Relaxed structures: PtAl with Pd on 2 of 12 Pt sites and Ga on 6 of 12 Al sites

The cell and atoms relaxed within their starting symmetry. The learned potential PET-MAD chose the sites of any additives.

The crystal (Al6Ga6Pd2Pt10), relaxed in r2SCAN:
24
Lattice="6.9216 0.0047 -0.0034 -3.4568 5.9876 0.0007 -0.0042 -0.0015 8.4831" pbc="T T T"
Al 2.798 2.392 0.433
Ga -1.747 4.249 0.424
Al 2.385 5.369 0.419
Pd 3.449 0.011 1.272
Al 0.011 1.999 1.514
Pt 4.477 2.573 2.371
Pt 1.72 3.803 2.375
Pt -2.751 5.615 2.39
Ga 5.204 0.273 3.245
Al 2.368 1.388 3.284
Ga -0.646 4.35 3.28
Pt 0.024 2.01 4.144
Ga 3.466 3.973 4.306
Pt 4.146 1.58 5.229
Pd 1.045 4.578 5.235
Pt -1.712 5.761 5.227
Ga 6.29 0.389 6.122
Al 1.729 2.231 6.104
Al -1.076 3.362 6.106
Pt 3.438 3.975 6.913
Ga -0.002 5.982 7.165
Pt 0.675 3.604 8.046
Pt 1.058 0.638 8.077
Pt 5.178 1.786 8.084
